Relaxed structures: P4/nmm LaCuOSe(102) on Fm-3m BaO(100)

1 cell of LaCuOSe(102) on 3 of BaO(100), with [010] along [011]; the film is strained by −1.8% and −3.5% in the plane and +2.5% along its normal. The learned potential PET-MAD placed the film on the substrate, for up to three pairs of terminations. DFT then relaxed up to 6 Å on each side of the interface, with the rest of the substrate held and the rest of the film rigid, and the same atoms of each slab alone.

The strained slab of P4/nmm LaCuOSe(102) alone (14 Cu, 14 La, 14 O and 14 Se atoms), relaxed in r2SCAN+rVV10:
56
Lattice="3.9007 0 0 0 11.702 0 0 0 33.6" pbc="T T F"
O 1.698 7.753 6.899
Se 1.698 4.352 7.319
Cu 1.698 2.024 7.541
La 3.649 6.801 7.705
La 1.698 9.948 7.692
Se 3.649 0.754 7.83
Cu 3.648 3.391 8.523
O 3.649 9.013 8.482
Cu 1.697 4.516 9.813
O 1.698 10.371 9.968
Se 1.7 6.931 10.429
La 1.698 0.96 10.633
La 3.649 9.435 10.859
Se 3.648 3.496 11.014
O 3.648 0.002 11.503
Cu 3.652 5.912 11.544
Cu 1.699 7.211 12.948
O 1.698 1.393 12.976
Se 1.697 9.635 13.479
La 1.698 3.637 13.666
La 3.647 0.457 13.846
Se 3.647 6.168 14.037
O 3.649 2.706 14.536
Cu 3.649 8.595 14.571
O 1.698 4.088 16.018
Cu 1.699 9.906 15.989
Se 1.697 0.628 16.521
La 1.698 6.332 16.708
La 3.647 3.152 16.888
Se 3.647 8.864 17.079
O 3.649 5.402 17.578
Cu 3.649 11.29 17.613
Cu 1.699 0.899 19.031
O 1.698 6.783 19.06
Se 1.697 3.323 19.563
La 1.698 9.028 19.75
La 3.647 5.848 19.93
Se 3.647 11.559 20.12
O 3.649 8.097 20.62
Cu 3.649 2.284 20.655
Cu 1.699 3.593 22.07
O 1.698 9.486 22.091
Se 1.698 6.006 22.586
La 1.698 0.049 22.723
La 3.646 8.537 22.95
Se 3.648 2.556 23.164
O 3.649 10.814 23.618
Cu 3.651 4.965 23.764
O 1.698 0.485 25.088
Cu 1.701 6.113 25.06
Se 1.699 8.752 25.783
La 1.7 2.698 25.859
La 3.647 11.256 25.893
Cu 3.649 7.479 26.061
Se 3.649 5.135 26.259
O 3.652 1.757 26.659
